Relaxed structures: Fm-3m CaTe(100) on Fm-3m SnTe(100)

1 cell of CaTe(100) on 1 of SnTe(100), with [01-1] along [011]; the film is strained by −0.4% and −0.4% in the plane and +0.4% along its normal. The learned potential PET-MAD placed the film on the substrate, for up to three pairs of terminations. DFT then relaxed up to 6 Å on each side of the interface, with the rest of the substrate held and the rest of the film rigid, and the same atoms of each slab alone.

The interface (6 Ca, 7 Sn and 13 Te atoms), relaxed in r2SCAN+rVV10:
26
Lattice="4.4811 0 0 0 4.4811 0 0 0 51.2" pbc="T T F"
Te 2.231 2.232 6.525
Sn 0 0.02 6.629
Sn 2.232 2.244 9.547
Te 4.465 4.472 9.613
Sn 0 0 12.847
Te 2.24 2.24 12.847
Te 0 0 16.015
Sn 2.24 2.24 16.015
Sn 0 0 19.184
Te 2.24 2.24 19.184
Te 4.477 0.006 22.349
Sn 2.232 2.236 22.336
Te 2.209 2.226 25.527
Sn 4.459 4.473 25.485
Ca 2.2 2.229 28.728
Te 4.441 4.469 28.708
Te 2.198 2.229 31.904
Ca 4.439 4.47 31.9
Ca 2.198 2.232 35.077
Te 4.438 4.473 35.077
Te 2.198 2.232 38.268
Ca 4.438 4.473 38.268
Te 4.441 4.474 41.424
Ca 2.204 2.235 41.477
Ca 4.443 4.472 44.519
Te 2.201 2.232 44.686

The strained slab of Fm-3m CaTe(100) alone (6 Ca and 6 Te atoms), relaxed in r2SCAN+rVV10:
12
Lattice="4.4811 0 0 0 4.4811 0 0 0 30.24" pbc="T T F"
Te 4.435 4.474 7.11
Ca 2.197 2.233 7.277
Ca 4.434 4.473 10.311
Te 2.193 2.234 10.367
Ca 2.194 2.238 13.521
Te 4.434 4.479 13.521
Te 2.194 2.238 16.713
Ca 4.434 4.479 16.713
Ca 2.2 2.241 19.922
Te 4.437 4.48 19.869
Ca 4.439 4.478 22.964
Te 2.197 2.238 23.13
